Relaxed structures: amorphous B67Ca33 oxide

A learned potential made each cell by melting and quenching, and DFT then relaxed it at 0 K.

A cell of the glass, with its volume free (B28Ca14O56), relaxed in r2SCAN+rVV10:
98
Lattice="10.3458 0 0 0 10.3458 0 0 0 10.3458" pbc="T T T"
Ca 8.797 3.079 0.113
B 5.471 3.167 0.164
O 2.763 5.233 0.202
O 0.67 6.443 0.234
O 6.631 3.815 0.377
B 3.856 6.052 0.441
Ca 5.635 8.746 0.464
O 8.815 5.371 0.588
B 9.735 6.333 0.738
O 9.689 1.102 0.83
O 3.129 10.201 1.011
O 4.86 2.358 1.211
O 4.828 5.744 1.314
Ca 1.496 8.384 1.316
O 9.477 7.487 1.515
O 8.392 9.579 1.487
B 8.348 8.252 1.671
O 2.356 2.74 1.912
B 9.359 0.193 1.951
B 5.426 1.513 2.12
O 7.129 7.732 2.157
B 3.584 10.118 2.246
O 6.743 1.452 2.29
Ca 6.898 5.246 2.27
O 8.396 3.18 2.446
O 0.319 9.989 2.448
B 1.299 2.62 2.659
O 0.384 3.692 2.748
O 4.632 0.557 2.787
Ca 3.43 4.708 2.818
O 2.43 6.828 2.813
O 8.885 0.896 3.13
B 7.813 1.854 3.11
O 3.2 9.1 3.14
B 9.433 3.618 3.201
B 0.598 0.321 3.61
O 1.106 1.616 3.643
B 3.151 7.664 3.568
B 7.309 7.742 3.684
O 5.54 4.396 3.918
O 7.784 6.557 4.079
O 7.036 8.865 4.353
O 7.483 2.134 4.481
O 9.207 3.906 4.514
O 3.831 7.412 4.694
O 0.417 10.005 4.797
Ca 4.804 9.531 4.906
O 2.808 4.084 5.121
B 8.105 3.155 5.239
B 5.885 4.136 5.176
Ca 0.774 3.183 5.492
Ca 8.443 0.103 5.551
B 3.7 3.249 5.71
O 7.184 4.13 5.736
B 1.361 9.378 5.656
O 3.517 1.915 5.99
O 1.159 8.114 6.036
O 2.511 10.118 5.956
O 4.957 3.685 6.127
Ca 8.513 6.053 6.089
Ca 2.493 6.276 6.231
O 6.277 0.2 6.447
O 8.878 2.526 6.385
B 2.63 1.002 6.719
O 0.436 5.063 6.796
O 5.408 8.436 6.901
O 1.365 1.705 7.011
B 6.421 9.361 7.081
O 6.469 6.293 7.152
B 5.412 7.084 7.279
O 10.115 10.317 7.372
O 7.633 9.014 7.625
Ca 5.476 1.854 7.729
B 8.486 2.932 7.664
B 0.465 0.992 7.821
O 4.209 6.657 7.816
O 3.263 0.748 8.044
B 0.114 4.622 8.027
O 9.123 4.094 8.217
O 8.918 7.091 8.168
Ca 0.494 8.309 8.232
O 7.606 2.354 8.449
B 7.88 7.921 8.488
O 3.039 8.762 8.456
B 3.823 9.893 8.562
O 2.059 6.625 8.68
B 3.324 7.368 8.779
O 0.903 4.539 9.139
O 5.027 10.063 9.136
O 0.411 1.47 9.154
Ca 7.16 5.452 9.175
O 4.729 3.149 9.388
O 7.097 7.699 9.578
B 1.621 5.672 9.729
B 0.036 0.501 10.132
O 3.895 7.302 10.14
O 0.418 9.59 10.059
Ca 2.902 1.999 10.208

A cell of the glass, with its volume free (B28Ca14O56), relaxed in r2SCAN+rVV10:
98
Lattice="10.4225 0 0 0 10.4225 0 0 0 10.4225" pbc="T T T"
O 8.25 3.874 0.117
Ca 4.868 2.107 0.221
O 4.029 4.24 0.231
O 4.97 10.154 0.43
B 1.561 8.834 0.534
B 6.661 7.455 0.944
O 1.679 10.168 1.012
O 10.338 4.683 1.105
Ca 10.187 6.93 1.075
B 3.064 4.04 1.234
O 6.471 6.069 1.201
Ca 4.231 6.501 1.243
O 2.217 7.864 1.347
O 9.908 1.792 1.382
B 7.732 3.694 1.392
O 7.209 10.068 1.359
O 2.905 2.698 1.6
O 6.748 2.794 1.606
O 8.088 7.855 1.63
B 5.738 9.673 1.569
O 5.687 8.242 1.749
O 2.575 5.062 1.871
B 8.124 9.197 1.882
B 1.937 10.36 2.347
O 8.396 4.269 2.504
B 9.918 4.499 2.451
B 10.014 2.184 2.647
B 2.565 8.065 2.705
O 5.224 10.389 2.737
O 9.085 9.695 2.755
B 2.592 2.342 2.928
O 1.904 1.119 3.004
O 0.146 3.388 3.114
O 10.228 5.787 3.188
O 2.268 9.327 3.189
B 8.591 0.359 3.448
Ca 7.369 6.224 3.361
O 3.142 7.135 3.416
O 9.307 1.501 3.682
B 5.923 0.528 3.754
O 7.318 0.38 3.949
O 2.98 2.905 4.05
Ca 7.131 2.89 4.094
Ca 2.21 5.026 4.057
O 5.837 4.686 4.338
O 5.36 1.379 4.624
B 10.149 5.985 4.614
O 5.738 6.965 4.802
Ca 3.306 0.462 4.938
B 5.136 5.696 4.932
O 8.911 5.616 5.117
O 0.796 6.411 5.284
B 5.829 8.219 5.442
O 4.792 9.065 5.541
O 3.966 5.499 5.591
Ca 2.883 7.662 5.728
O 7.11 8.576 5.846
O 1.854 9.619 6.019
O 6.862 2.526 6.422
Ca 4.709 3.399 6.381
B 8.698 5.616 6.587
Ca 6.155 0.236 6.884
O 7.524 4.773 6.892
O 3.782 1.381 6.982
B 7.682 3.389 7.021
O 8.627 6.962 7.086
B 1.185 10.011 7.093
B 7.59 7.992 7.152
O 9.902 4.952 7.263
O 10.405 9.358 7.407
O 6.38 7.359 7.746
O 8.745 2.948 7.798
O 1.64 0.622 7.924
O 2.591 7.306 7.906
O 8.086 9.191 7.905
B 2.918 1.292 8.033
B 9.728 3.883 8.091
Ca 0.298 7.044 8.072
B 9.304 9.801 8.184
B 3.449 6.525 8.539
O 3.208 5.136 8.604
O 5.229 9.238 8.634
O 5.3 3.926 8.703
B 5.714 7.889 8.907
O 9.467 0.335 9.108
O 6.152 0.91 9.183
O 3.078 1.864 9.247
B 4.188 4.405 9.247
Ca 7.062 5.614 9.226
O 10.367 3.715 9.304
O 4.582 6.922 9.29
B 5.493 10.204 9.56
O 9.344 5.885 9.751
Ca 0.882 1.545 9.952
O 6.703 7.829 10
O 0.737 8.408 10.042
Ca 8.069 1.442 10.327
B 9.603 4.592 10.297

A cell of the glass, with its volume free (B28Ca14O56), relaxed in r2SCAN+rVV10:
98
Lattice="10.3604 0 0 0 10.3604 0 0 0 10.3604" pbc="T T T"
O 8.424 7.242 0.014
Ca 5.543 5.111 0.071
O 10.182 4.268 0.432
B 1.99 1.913 0.569
Ca 6.682 9.049 0.625
O 5.23 7.34 0.779
B 3.913 0.201 0.863
O 1.934 3.207 0.956
B 8.879 4.494 1.03
B 2.625 5.988 1.016
O 3.036 1.229 1.138
B 9.188 7.005 1.198
Ca 9.86 10.136 1.264
B 0.858 4.15 1.429
O 1.517 5.464 1.612
O 3.009 7.191 1.647
O 10.051 7.901 1.643
O 4.907 10.25 1.65
O 8.863 5.807 1.789
B 4.391 7.432 1.84
O 8.494 3.512 2.012
O 5.552 4.915 2.292
O 7.688 9.822 2.396
O 9.616 1.568 2.727
O 0.436 3.701 2.728
B 9.52 3.006 2.89
B 4.68 4.24 3.068
O 4.67 7.841 3.091
O 1.302 0.549 3.166
O 4.669 2.9 3.241
Ca 1.098 7.191 3.234
Ca 2.435 2.663 3.367
Ca 7.448 4.965 3.553
B 8.183 9.999 3.631
B 10.318 0.761 3.679
Ca 5.458 0.858 3.684
O 3.611 4.975 3.68
O 9.612 9.813 3.805
B 2.209 10.271 4.079
B 5.408 7.988 4.224
O 9.102 3.291 4.329
O 6.611 7.263 4.259
O 2.001 8.969 4.334
O 3.131 0.77 4.621
O 7.498 0.004 4.744
O 10.35 1.37 5.043
B 3.169 5.183 4.989
O 1.853 6.003 5.097
O 8.617 6.439 5.095
B 7.594 7.268 5.234
O 4.968 8.79 5.195
B 9.452 2.392 5.284
O 2.405 3.942 5.569
O 6.676 4.109 5.578
O 5.584 1.894 5.895
B 1.4 4.905 5.884
O 4.063 5.823 5.947
B 5.774 3.238 6.075
Ca 2.905 8.112 6.139
Ca 9.536 9.806 6.202
O 7.408 8.13 6.356
O 8.914 2.547 6.526
Ca 3.314 2.007 6.64
Ca 6.086 10.122 6.574
Ca 8.588 4.835 6.66
O 0.466 4.843 6.804
O 4.785 3.799 6.959
B 4.711 5.204 7.026
O 0.523 8.382 7.121
O 3.778 9.968 7.588
O 8.023 0.682 7.741
B 7.198 7.762 7.705
B 9.008 1.834 7.77
O 10.283 1.207 8.022
B 0.881 7.464 8.015
O 5.158 5.875 8.092
O 8.106 6.758 8.101
O 2.157 6.992 8.139
O 1.858 2.584 8.364
O 6.37 8.478 8.454
B 3.978 0.162 8.778
B 0.936 1.723 8.801
O 8.671 2.824 8.814
O 4.525 1.487 8.853
Ca 1.414 4.792 8.99
O 10.324 6.855 8.969
B 7.836 0.256 9.067
Ca 4.083 7.573 9.143
B 8.973 6.99 9.162
B 5.804 1.731 9.263
O 6.305 2.999 9.376
B 7.67 3.377 9.515
O 6.584 0.659 9.608
O 8.629 9.897 9.808
O 3.734 9.874 9.969
O 1.033 1.256 10.15
O 7.832 4.478 10.303
O 3.256 5.518 10.291

A cell of the glass, with its volume free (B28Ca14O56), relaxed in r2SCAN+rVV10:
98
Lattice="10.4813 0 0 0 10.4813 0 0 0 10.4813" pbc="T T T"
O 6.704 3.169 0.301
B 7.389 4.433 0.284
O 7.653 8.165 0.313
B 5.15 5.297 0.414
O 6.533 5.579 0.523
B 0.628 7.685 0.6
O 4.27 6.454 0.734
Ca 3.622 0.599 0.831
O 3.444 8.632 0.822
B 0.459 10.15 0.894
O 1.889 2.716 0.997
B 4.479 7.791 1.07
O 4.748 4.162 1.283
O 8.468 4.498 1.331
O 0.541 6.492 1.261
O 0.611 8.852 1.365
B 5.818 3.204 1.485
B 6.974 7.934 1.467
O 1.297 0.512 1.647
Ca 2.557 4.86 1.601
O 5.654 8.226 1.639
O 5.343 1.837 1.743
B 1.098 1.914 1.675
O 7.583 0.931 2.012
B 6.322 1.102 2.416
O 7.798 7.554 2.515
O 0.086 2.295 2.582
B 7.975 4.121 2.571
O 6.699 3.581 2.704
Ca 2.227 8.779 3.058
O 3.775 10.405 3.058
O 2.345 6.398 3.342
Ca 10.368 5.932 3.389
O 5.996 0.609 3.699
O 8.711 4.272 3.703
B 0.452 2.796 3.819
B 7.508 7.185 3.826
B 4.748 0.023 3.939
O 1.177 3.928 3.962
Ca 8.425 1.436 4.067
O 0.301 8.168 4.07
O 6.374 6.716 4.307
B 9.548 8.391 4.427
O 8.681 7.264 4.633
B 2.223 6.568 4.659
O 8.955 9.635 4.68
O 0.068 2.004 4.884
Ca 6.898 4.6 5.162
O 4.638 9.9 5.209
O 2.887 7.619 5.28
B 1.607 4.366 5.395
O 1.294 5.828 5.446
O 3.009 4.159 5.475
B 8.955 9.921 6.077
B 0.46 2.345 6.22
Ca 5.502 7.646 6.159
O 8.249 0.614 6.251
O 5.175 3.822 6.28
O 7.788 2.887 6.442
O 0.847 3.663 6.387
B 3.874 3.94 6.503
B 4.787 10.385 6.479
B 2.772 7.607 6.714
O 9.587 9.165 6.941
B 7.695 1.661 6.959
O 3.815 0.643 7.088
O 0.492 1.476 7.199
O 6.895 6.016 7.158
O 5.866 9.897 7.162
O 3.78 6.978 7.353
Ca 10.276 6.965 7.407
O 1.769 8.202 7.381
O 3.387 3.807 7.853
O 6.924 1.409 8.108
Ca 6.313 3.712 8.2
B 7.075 6.872 8.164
Ca 0.709 10.052 8.315
B 6.241 0.087 8.423
B 3.788 0.655 8.497
O 8.263 7.493 8.596
O 10.169 5.029 8.685
Ca 1.263 3.056 8.847
O 6.111 7.638 8.855
B 3.571 4.59 9.014
B 9.288 4.086 9.1
O 4.989 0.431 9.173
O 2.64 0.801 9.176
O 7.18 9.823 9.202
O 9.534 2.795 9.35
O 8.01 4.634 9.447
O 4.833 4.906 9.443
Ca 2.874 7.26 9.391
B 7.232 8.428 9.425
O 2.474 4.958 9.698
O 0.592 7.771 9.728
Ca 8.221 1.225 10.317
O 10.2 0.089 10.371
Ca 9.113 6.372 10.429

A cell of the glass, with its volume free (B28Ca14O56), relaxed in r2SCAN+rVV10:
98
Lattice="10.3252 0 0 0 10.3252 0 0 0 10.3252" pbc="T T T"
B 5.049 3.817 0.071
O 7.48 7.772 0.308
O 2.739 8.642 0.526
B 1.273 8.931 0.458
Ca 6.59 9.927 0.644
O 9.11 3.167 0.819
B 0.034 3.888 1.152
O 0.548 7.845 1.186
O 4.646 3.426 1.35
O 0.937 9.985 1.442
O 10.172 5.184 1.703
O 3.182 5.326 1.721
O 7.862 5.825 1.663
O 5.637 6.862 1.741
B 7.128 7.067 1.651
O 0.958 3.022 1.786
B 3.602 4.106 2.029
O 7.392 1.15 2.134
Ca 9.74 1.199 2.197
Ca 6.93 3.551 2.239
B 0.568 8.835 2.263
B 8.985 5.567 2.542
O 5.24 0.172 2.593
Ca 3.933 8.779 2.583
O 7.465 7.976 2.725
B 1.771 2.636 2.844
B 6.254 1.059 2.919
B 5.316 6.205 2.975
O 9.656 9.1 2.989
O 3.002 3.311 3.052
Ca 1.418 6.052 3.122
O 1.652 8.441 3.201
O 8.652 4.413 3.422
O 5.718 5.039 3.396
O 9.393 6.685 3.359
B 8.659 7.884 3.451
O 1.473 1.579 3.583
O 4.484 7.016 3.806
O 6.033 2 3.895
B 9.541 3.908 4.338
B 1.768 9.099 4.438
O 9.204 0.524 4.514
Ca 3.836 1.381 4.463
O 0.452 4.34 4.501
B 9.621 9.464 4.462
O 3.004 9.461 4.815
O 8.639 8.451 4.859
O 8.981 2.773 5.002
O 2.669 6.078 5.021
B 3.949 6.38 4.958
O 0.583 9.286 5.124
B 9.62 1.568 5.279
Ca 6.73 2.614 5.907
Ca 2.12 4.085 5.935
O 4.874 6.147 5.971
Ca 7.041 7.06 6.176
O 0.131 1.486 6.333
O 2.487 1.731 6.31
O 4.511 3.737 6.253
B 5.335 4.829 6.292
O 5.109 0.868 6.518
O 5.885 8.938 6.504
B 1.402 1.032 6.627
O 6.661 4.772 6.566
B 6.105 10.254 6.612
O 7.435 0.433 6.874
Ca 3.685 9.179 7.008
Ca 9.889 8.769 7.301
O 1.475 10.179 7.397
O 0.613 6.885 7.748
Ca 3.834 2.367 8.059
O 1.88 3.78 8.106
O 3.014 7.37 8.102
B 7.65 0.56 8.268
B 1.839 6.762 8.283
O 8.043 7.595 8.313
O 9.013 0.253 8.601
O 9.152 2.55 8.765
B 1.509 0 8.879
B 9.816 1.359 8.871
O 6.713 0.835 9.135
B 1.45 4.495 9.107
O 2.986 0.068 9.208
O 0.799 1.227 9.217
O 8.446 4.739 9.349
O 6.464 6.069 9.334
O 4.245 4.16 9.423
O 1.84 5.809 9.424
B 7.31 7.223 9.367
O 0.886 9.143 9.438
B 7.112 4.865 9.595
B 9.227 3.55 9.722
O 0.36 4.098 9.949
O 4.828 8.963 9.918
Ca 9.904 6.543 9.96
B 3.562 9.36 9.969
Ca 4.049 6.5 10.053
O 6.448 3.845 10.237
